Relaxed structures: YAs on AlSb(110)

The contact is strained to fit the semiconductor's face, in one or more orientations, and the learned potential PET-MAD chose the terminations. DFT then relaxed each cell, with the semiconductor's middle held.

A periodic cell with two interfaces (Al28As14Sb28Y14), relaxed in r2SCAN:
84
Lattice="4.3701 6.1803 0 -4.3701 6.1803 0 -2.1983 3.0802 44.8291" pbc="T T T"
Al -4.37 6.18 1.093
Al 0 6.18 1.093
Sb -2.185 7.725 1.093
Sb 2.185 7.725 1.093
Al -2.185 3.09 3.278
Sb 0 4.635 3.278
Al -2.185 9.27 3.278
Sb 0 10.816 3.278
Al -4.37 6.18 5.463
Al 0 6.18 5.463
Sb -2.185 7.725 5.463
Sb 2.185 7.725 5.463
Al -2.187 3.087 7.646
Sb -0.002 4.637 7.65
Al -2.187 9.267 7.646
Sb -0.002 10.817 7.65
Al -4.373 6.182 9.835
Al -0.003 6.182 9.835
Sb -2.188 7.725 9.828
Sb 2.182 7.725 9.828
Sb -0.004 4.614 12.006
Al -2.189 9.248 12.02
Al 2.181 9.248 12.02
Sb -0.004 10.794 12.006
Al -0.005 6.09 14.221
Sb -2.19 7.772 14.226
Sb 2.18 7.771 14.226
Al -0.005 12.271 14.221
Y -0.005 2.283 16.511
As -0.006 5.217 16.489
Y -0.005 8.463 16.511
As -0.005 11.397 16.49
Y -2.19 5.315 18.384
As -2.191 8.376 18.427
As 2.18 8.376 18.427
Y -2.19 11.495 18.384
As -0.006 5.278 20.415
Y -4.375 8.376 20.437
Y -0.005 8.376 20.437
As -0.006 11.459 20.415
Y -2.191 5.282 22.414
As -2.191 8.369 22.413
As 2.179 8.369 22.413
Y -2.191 11.462 22.414
As -0.006 5.276 24.412
Y -4.376 8.374 24.39
Y -0.006 8.374 24.39
As -0.006 11.457 24.412
Y -2.191 5.311 26.443
As -2.191 8.373 26.399
As 2.179 8.373 26.399
Y -2.191 11.491 26.443
As -0.006 5.212 28.337
Y -4.377 8.458 28.315
Y -0.006 8.458 28.315
As -0.006 11.392 28.337
Al -0.008 6.086 30.605
Sb -2.193 7.767 30.6
Sb 2.177 7.767 30.6
Al -0.008 12.266 30.605
Sb -0.009 4.608 32.82
Al -2.194 9.242 32.807
Al 2.176 9.242 32.807
Sb -0.009 10.788 32.82
Al -4.381 6.175 34.992
Al -0.011 6.175 34.992
Sb -2.195 7.719 34.999
Sb -2.195 13.899 34.999
Al -2.197 9.258 37.183
Al 2.173 9.258 37.183
Sb -4.382 10.809 37.178
Sb -0.012 10.809 37.178
Al -0.013 6.17 39.366
Sb -2.198 7.715 39.366
Al -0.013 12.351 39.366
Sb -2.198 13.896 39.366
Al -2.198 9.26 41.551
Al 2.172 9.26 41.551
Sb -4.383 10.806 41.551
Sb -0.013 10.806 41.551
Al -4.383 6.17 43.737
Al -0.013 6.17 43.737
Sb -2.198 7.715 43.737
Sb -2.198 13.896 43.737

A periodic cell with two interfaces (Al48As30Sb48Y30), relaxed in r2SCAN:
156
Lattice="8.7402 0 0 0 12.3606 0 2.1698 3.0745 40.9839" pbc="T T T"
Sb 2.185 1.545 1.093
Sb 6.555 1.545 1.093
Al 4.37 6.18 1.093
Al 8.74 6.18 1.093
Sb 2.185 7.725 1.093
Sb 6.555 7.725 1.093
Al 4.37 12.361 1.093
Al 8.74 12.361 1.093
Al 2.185 3.09 3.278
Al 6.555 3.09 3.278
Sb 4.37 4.635 3.278
Sb 8.74 4.635 3.278
Al 2.185 9.27 3.278
Al 6.555 9.27 3.278
Sb 4.37 10.816 3.278
Sb 8.74 10.816 3.278
Sb 2.185 1.545 5.463
Sb 6.555 1.545 5.463
Al 4.37 6.18 5.463
Al 8.74 6.18 5.463
Sb 2.185 7.725 5.463
Sb 6.555 7.725 5.463
Al 4.37 12.361 5.463
Al 8.74 12.361 5.463
Sb 4.366 4.523 7.551
Sb 8.737 4.523 7.551
Al 2.181 9.328 7.639
Al 6.551 9.328 7.639
Sb 4.366 10.866 7.649
Sb 8.736 10.866 7.649
Al 2.182 2.989 7.739
Al 6.552 2.989 7.739
Al 4.363 6.227 9.545
Al 8.733 6.227 9.545
Sb 2.178 7.705 9.751
Sb 6.548 7.705 9.751
Al 4.364 12.335 9.89
Al 8.734 12.335 9.89
Sb 2.179 1.533 10.079
Sb 6.549 1.533 10.079
Sb 4.363 4.883 11.757
Sb 8.733 4.883 11.757
Sb 4.363 10.61 11.903
Sb 8.733 10.61 11.903
Al 2.178 3.46 12.078
Al 6.548 3.46 12.078
Al 2.178 9.034 12.088
Al 6.548 9.034 12.088
As 2.178 7.846 14.438
As 6.548 7.846 14.438
As 2.178 3.536 14.647
As 6.548 3.536 14.647
Y 4.364 5.742 14.662
Y 8.734 5.742 14.662
Y 4.364 1.477 14.844
Y 8.734 1.477 14.844
Y 4.364 9.956 14.802
Y 8.734 9.956 14.802
As 2.179 11.951 14.836
As 6.549 11.951 14.836
As 4.364 5.745 17.541
As 8.734 5.745 17.541
As 4.364 1.63 17.636
As 8.734 1.63 17.636
Y 2.179 3.662 17.579
Y 6.549 3.662 17.579
Y 2.179 7.809 17.573
Y 6.549 7.809 17.573
As 4.364 9.822 17.64
As 8.734 9.822 17.64
Y 2.179 11.9 17.646
Y 6.549 11.9 17.646
Y 4.365 1.615 20.489
Y 8.735 1.615 20.489
As 2.179 3.69 20.489
As 6.549 3.69 20.489
Y 4.364 5.728 20.489
Y 8.735 5.728 20.489
As 2.179 7.772 20.49
As 6.549 7.772 20.49
Y 4.364 9.846 20.49
Y 8.734 9.846 20.49
As 2.179 11.912 20.49
As 6.549 11.912 20.49
As 4.364 9.822 23.341
As 8.734 9.822 23.341
Y 2.18 11.899 23.335
Y 6.55 11.899 23.335
As 4.364 13.99 23.342
As 8.734 13.99 23.342
Y 2.179 3.662 23.4
Y 6.549 3.662 23.4
As 4.364 5.744 23.439
As 8.734 5.744 23.439
Y 2.179 7.808 23.407
Y 6.549 7.808 23.407
As 2.179 11.95 26.145
As 6.549 11.95 26.145
Y 4.365 13.837 26.132
Y 8.735 13.837 26.132
Y 4.364 9.954 26.179
Y 8.734 9.954 26.179
As 2.178 3.533 26.333
As 6.549 3.533 26.333
Y 4.364 5.739 26.318
Y 8.734 5.739 26.318
As 2.179 7.843 26.543
As 6.549 7.843 26.543
Al 2.175 3.448 28.905
Al 6.545 3.448 28.905
Al 2.178 9.029 28.895
Al 6.548 9.029 28.895
Sb 4.362 10.604 29.08
Sb 8.733 10.604 29.08
Sb 4.36 4.871 29.223
Sb 8.73 4.871 29.223
Sb 2.174 13.883 30.907
Sb 6.544 13.883 30.907
Al 4.359 12.325 31.096
Al 8.729 12.326 31.096
Sb 2.174 7.694 31.23
Sb 6.544 7.694 31.23
Al 4.359 6.215 31.436
Al 8.729 6.215 31.436
Al 2.172 2.977 33.246
Al 6.542 2.977 33.246
Al 2.172 9.313 33.344
Al 6.542 9.313 33.344
Sb 4.357 10.852 33.334
Sb 8.727 10.852 33.334
Sb 4.357 4.511 33.431
Sb 8.727 4.511 33.431
Al 4.355 6.165 35.521
Al 8.725 6.165 35.521
Sb 2.17 7.71 35.521
Sb 6.54 7.71 35.521
Al 4.355 12.345 35.521
Al 8.725 12.345 35.521
Sb 2.17 13.89 35.521
Sb 6.54 13.89 35.521
Al 2.17 3.075 37.706
Al 6.54 3.075 37.706
Sb 4.355 4.62 37.706
Sb 8.725 4.62 37.706
Al 2.17 9.255 37.706
Al 6.54 9.255 37.706
Sb 4.355 10.8 37.706
Sb 8.725 10.8 37.706
Al 4.355 6.165 39.891
Al 8.725 6.165 39.891
Sb 2.17 7.71 39.891
Sb 6.54 7.71 39.891
Al 4.355 12.345 39.891
Al 8.725 12.345 39.891
Sb 2.17 13.89 39.891
Sb 6.54 13.89 39.891

A periodic cell with two interfaces (Al48As30Sb48Y32), relaxed in r2SCAN:
158
Lattice="0 6.1803 0 -17.4805 0 0 0.6836 -3.1001 41.3304" pbc="T T T"
Al -13.11 0 1.093
Al -8.74 0 1.093
Al -4.37 0 1.093
Al 0 0 1.093
Sb -15.295 1.545 1.093
Sb -10.925 1.545 1.093
Sb -6.555 1.545 1.093
Sb -2.185 1.545 1.093
Al -15.295 3.09 3.278
Al -10.925 3.09 3.278
Al -6.555 3.09 3.278
Al -2.185 3.09 3.278
Sb -13.11 4.635 3.278
Sb -8.74 4.635 3.278
Sb -4.37 4.635 3.278
Sb 0 4.635 3.278
Al -13.11 0 5.463
Al -8.74 0 5.463
Al -4.37 0 5.463
Al 0 0 5.463
Sb -15.295 1.545 5.463
Sb -10.925 1.545 5.463
Sb -6.555 1.545 5.463
Sb -2.185 1.545 5.463
Sb -13.117 4.608 7.607
Sb -8.739 4.571 7.56
Sb -4.365 4.61 7.612
Al -15.322 3.077 7.684
Al -10.933 3.061 7.662
Al -6.546 3.06 7.665
Al -2.165 3.074 7.688
Sb -0.005 4.629 7.68
Al -8.736 0.139 9.517
Al -13.061 0.078 9.686
Al -4.424 0.071 9.7
Al -0.01 -0.115 9.939
Sb -15.333 1.48 9.879
Sb -2.163 1.488 9.893
Sb -10.914 1.674 9.913
Sb -6.561 1.679 9.92
Sb -13.387 4.912 11.886
Sb -4.094 4.934 11.921
Sb -8.731 5.02 11.902
Sb -0.012 4.199 12.142
Al -15.018 2.876 12.153
Al -2.49 2.878 12.178
Y -8.737 1.939 12.265
Al -11.122 3.832 12.709
Al -6.347 3.836 12.75
As -14.577 2.101 14.55
As -0.025 -0.893 14.626
As -2.949 2.112 14.589
Y -14.488 -0.953 14.781
Y -3.037 -0.946 14.842
Y -0.029 2.156 14.789
As -11.595 -1.069 14.991
Y -11.587 1.943 15.024
Y -8.749 -1.093 15.1
As -5.905 -1.07 15.053
As -8.747 1.915 15.079
Y -5.914 1.954 15.088
As -14.606 -1.02 17.638
As -0.026 2.07 17.608
As -2.921 -1.008 17.721
Y -0.025 -1.036 17.697
Y -14.595 2.067 17.679
Y -11.661 -1.103 17.818
As -11.689 2.024 17.809
Y -2.929 2.075 17.771
As -8.751 -1.083 17.928
Y -5.853 -1.094 17.893
Y -8.753 2.002 17.932
As -5.823 2.032 17.892
As -0.03 -1.048 20.536
As -14.599 2.032 20.529
Y -14.584 -1.05 20.558
Y -0.026 2.047 20.561
As -11.673 -1.061 20.663
Y -2.933 -1.024 20.662
Y -11.673 2.025 20.663
As -2.933 2.061 20.662
Y -8.762 -1.05 20.768
As -5.835 -1.049 20.788
As -8.747 2.032 20.797
Y -5.839 2.046 20.763
As -14.595 -1.086 23.399
Y -0.013 -1.097 23.432
Y -14.593 2 23.394
As -0.043 2.029 23.432
Y -11.686 -1.105 23.509
As -11.658 2.021 23.518
Y -5.841 -1.039 23.629
As -2.945 -1.01 23.603
Y -8.752 2.064 23.648
Y -2.937 2.073 23.555
As -8.741 -1.023 23.689
As -5.839 2.067 23.717
Y -14.598 -1.098 26.227
As -14.601 1.911 26.246
Y 0.046 1.95 26.237
As -11.752 -1.074 26.337
As 0.039 -1.073 26.273
Y -11.761 1.938 26.303
Y -8.859 -0.957 26.548
Y -2.829 -0.95 26.483
Y -5.838 2.15 26.537
As -5.842 -0.9 26.7
As -2.918 2.108 26.736
As -8.77 2.095 26.777
Al -17.003 3.829 28.577
Al -12.229 3.823 28.62
Y -14.614 1.931 29.061
Al -3.379 2.87 29.149
Sb -5.857 -1.989 29.185
Al -8.331 2.869 29.175
Sb -9.964 -1.277 29.441
Sb -1.775 -1.254 29.405
Sb -14.62 -1.167 29.426
Al -5.861 -0.124 31.39
Sb -8.018 1.471 31.449
Sb -3.708 1.478 31.435
Sb -16.79 1.672 31.408
Sb -12.438 1.667 31.417
Al -10.291 0.069 31.642
Al -1.446 0.063 31.628
Al -14.616 0.131 31.812
Sb -5.867 -1.56 33.65
Al -8.03 3.067 33.645
Al -3.706 3.064 33.642
Sb -10.235 -1.581 33.723
Sb -1.506 -1.578 33.717
Al -16.806 3.051 33.665
Al -12.419 3.052 33.669
Sb -14.613 -1.618 33.77
Al -14.612 -0.01 35.868
Al -10.242 -0.01 35.868
Al -5.872 -0.01 35.868
Al -1.502 -0.01 35.868
Sb -16.797 1.535 35.868
Sb -12.427 1.535 35.868
Sb -8.057 1.535 35.868
Sb -3.687 1.535 35.868
Sb -14.612 -1.555 38.053
Sb -10.242 -1.555 38.053
Sb -5.872 -1.555 38.053
Sb -1.502 -1.555 38.053
Al -16.797 3.08 38.053
Al -12.427 3.08 38.053
Al -8.057 3.08 38.053
Al -3.687 3.08 38.053
Al -14.612 -0.01 40.238
Al -10.242 -0.01 40.238
Al -5.872 -0.01 40.238
Al -1.502 -0.01 40.238
Sb -16.797 1.535 40.238
Sb -12.427 1.535 40.238
Sb -8.057 1.535 40.238
Sb -3.687 1.535 40.238

A periodic cell with two interfaces (Al35As18Sb36Y21), relaxed in r2SCAN:
110
Lattice="4.3701 6.1803 0 -8.7402 6.1803 0 -1.6524 -2.2092 39.0161" pbc="T T T"
Sb -2.185 1.545 1.093
Al -8.74 6.18 1.093
Al -4.37 6.18 1.093
Al 0 6.18 1.093
Sb -6.555 7.725 1.093
Sb -2.185 7.725 1.093
Al -2.185 3.09 3.278
Sb -4.37 4.635 3.278
Sb 0 4.635 3.278
Al -6.555 9.27 3.278
Al -2.185 9.27 3.278
Sb -4.37 10.816 3.278
Sb -2.185 1.545 5.463
Al -8.74 6.18 5.463
Al -4.37 6.18 5.463
Al 0 6.18 5.463
Sb -6.555 7.725 5.463
Sb -2.185 7.725 5.463
Al -2.155 3.27 7.53
Sb 0.071 4.748 7.625
Sb -4.501 4.569 7.673
Al -2.308 9.156 7.719
Al 2.053 2.95 7.757
Sb -4.37 10.848 7.832
Al -7.819 7.103 9.085
Sb -1.7 1.71 9.637
Al 0.24 6.415 9.732
Sb -2.312 7.418 9.866
Al -4.387 5.609 10.145
Sb -6.396 6.914 11.406
Sb -4.141 3.333 11.662
Sb 0.762 4.844 11.739
Y -0.625 -0.204 11.792
Al -1.44 3.213 11.922
Al -2.291 8.272 12.396
Sb -3.901 10.049 13.617
Y 1.831 2.848 13.848
As -2.351 6.261 13.847
As -0.99 1.782 13.854
Y -5.25 5.181 13.896
Y 0.457 7.109 13.991
As -4.561 3.074 15.831
Y -1.688 4.077 15.847
As 1.225 5.013 15.805
As -6.087 7.112 15.833
Y -0.223 -0.134 15.918
Y -3.111 8.136 15.926
As -0.966 1.979 17.796
Y 1.944 3.01 17.829
As -3.869 10.206 17.847
Y -5.322 5.059 17.856
As -2.405 6.09 17.859
Y 0.507 7.131 17.869
Y -0.228 -0.085 19.803
Y -1.698 4.032 19.799
As 1.217 5.076 19.813
As -6.052 7.122 19.816
Y -3.129 8.158 19.84
As -4.593 2.999 19.861
Y 1.97 3.005 21.73
Y -3.875 0.906 21.845
As -0.988 1.981 21.784
As -8.228 4.034 21.819
Y -5.322 5.09 21.782
As -2.414 6.111 21.906
Y -0.293 -0.07 23.692
Y -1.517 4.021 23.687
As 1.278 4.989 23.724
Y -3.19 8.188 23.786
As -4.689 3.087 23.933
As -6.049 7.169 23.884
Al -5.652 5.082 25.157
As -0.872 2.113 25.757
Y 1.989 3.152 25.766
Sb -8.071 4.145 26.005
Sb -3.288 5.783 26.535
Y -3.872 2.601 26.629
Al -0.69 -0.048 27.193
Sb 0.881 5.82 27.195
Al -1.123 4.045 27.332
Sb -6.073 8.542 28.869
Sb -5.949 2.546 29.042
Al -3.752 7.111 28.976
Al 0.448 0.866 29.275
Al -3.886 0.921 29.514
Sb -1.685 2.569 29.472
Al -5.982 9.977 31.217
Al -5.991 3.964 31.32
Sb -3.886 5.642 31.287
Sb -8.232 5.443 31.4
Al -1.721 4.153 31.542
Sb 0.616 5.414 31.505
Al -3.837 0.881 33.553
Al 0.533 0.881 33.553
Sb -6.022 2.426 33.553
Sb -1.652 2.426 33.553
Al -3.837 7.061 33.553
Sb -6.022 8.606 33.553
Al -6.022 3.971 35.739
Al -1.652 3.971 35.739
Al 2.718 3.971 35.739
Sb -8.208 5.516 35.739
Sb -3.837 5.516 35.739
Sb 0.533 5.516 35.739
Al -3.837 0.881 37.924
Al 0.533 0.881 37.924
Sb -6.022 2.426 37.924
Sb -1.652 2.426 37.924
Al -3.837 7.061 37.924
Sb -6.022 8.606 37.924
